Relaxed surfaces of CuPKRb (Pbcm)

Miller indices refer to the conventional cell with roughly a = 10.0 Å, b = 7.5 Å, c = 5.7 Å. A slab's termination, or an adsorbate's site, needn't be the most stable one. Unless it was free, the lattice is the bulk crystal's, which may come from another functional.

A (100) slab (8 Cu, 8 K, 8 P and 8 Rb atoms), relaxed in r2SCAN+rVV10:
32
Lattice="5.8062 0 0 0 7.3916 0 0 0 34.2735" pbc="T T F"
Rb 4.355 0.386 7.878
Rb 1.452 3.31 7.878
P 4.355 3.858 9.677
P 1.452 7.229 9.677
Cu 0 5.544 9.785
Cu 2.903 5.544 9.785
K 4.355 0.836 11.308
K 1.452 2.86 11.308
K 4.355 4.495 12.913
K 1.452 6.593 12.913
P 4.355 0.165 14.546
Cu 0 1.848 14.518
Cu 2.903 1.848 14.518
P 1.452 3.531 14.546
Rb 4.355 4.453 16.282
Rb 1.452 6.635 16.282
Rb 4.355 0.757 17.992
Rb 1.452 2.939 17.992
P 4.355 3.861 19.727
P 1.452 7.227 19.727
Cu 0 5.544 19.755
Cu 2.903 5.544 19.755
K 4.355 0.799 21.361
K 1.452 2.897 21.361
K 4.355 4.532 22.965
K 1.452 6.555 22.965
Cu 0 1.848 24.489
Cu 2.903 1.848 24.489
P 4.355 0.163 24.597
P 1.452 3.533 24.597
Rb 4.355 4.082 26.396
Rb 1.452 7.005 26.396

A (100) slab (12 Cu, 12 K, 12 P and 12 Rb atoms), relaxed in r2SCAN+rVV10 with the first 20 atoms held:
48
Lattice="5.8062 0 0 0 7.3916 0 0 0 44.3128" pbc="T T F"
Rb 4.355 4.451 16.284
Rb 1.452 6.636 16.284
Rb 4.355 0.756 17.989
Rb 1.452 2.94 17.989
P 4.355 3.859 19.722
P 1.452 7.229 19.722
Cu 0 5.544 19.756
Cu 2.903 5.544 19.756
K 4.355 0.792 21.36
K 1.452 2.904 21.36
K 4.355 4.488 22.953
K 1.452 6.6 22.953
P 4.355 0.163 24.591
Cu 0 1.848 24.556
Cu 2.903 1.848 24.556
P 1.452 3.533 24.591
Rb 4.355 4.451 26.323
Rb 1.452 6.636 26.323
Rb 4.355 0.756 28.029
Rb 1.452 2.94 28.029
Rb 4.355 0.386 7.878
Rb 1.452 3.31 7.878
P 4.355 3.858 9.677
P 1.452 7.229 9.677
Cu 0 5.544 9.785
Cu 2.903 5.544 9.785
K 4.355 0.836 11.308
K 1.452 2.86 11.308
K 4.355 4.495 12.913
K 1.452 6.593 12.913
P 4.355 0.165 14.546
Cu 0 1.848 14.518
Cu 2.903 1.848 14.518
P 1.452 3.531 14.546
P 4.355 3.861 29.767
Cu 0 5.544 29.795
Cu 2.903 5.544 29.795
P 1.452 7.227 29.767
K 4.355 0.799 31.4
K 1.452 2.897 31.4
K 4.355 4.532 33.005
K 1.452 6.555 33.005
Cu 0 1.848 34.528
Cu 2.903 1.848 34.528
P 4.355 0.163 34.636
P 1.452 3.533 34.636
Rb 4.355 4.082 36.435
Rb 1.452 7.005 36.435
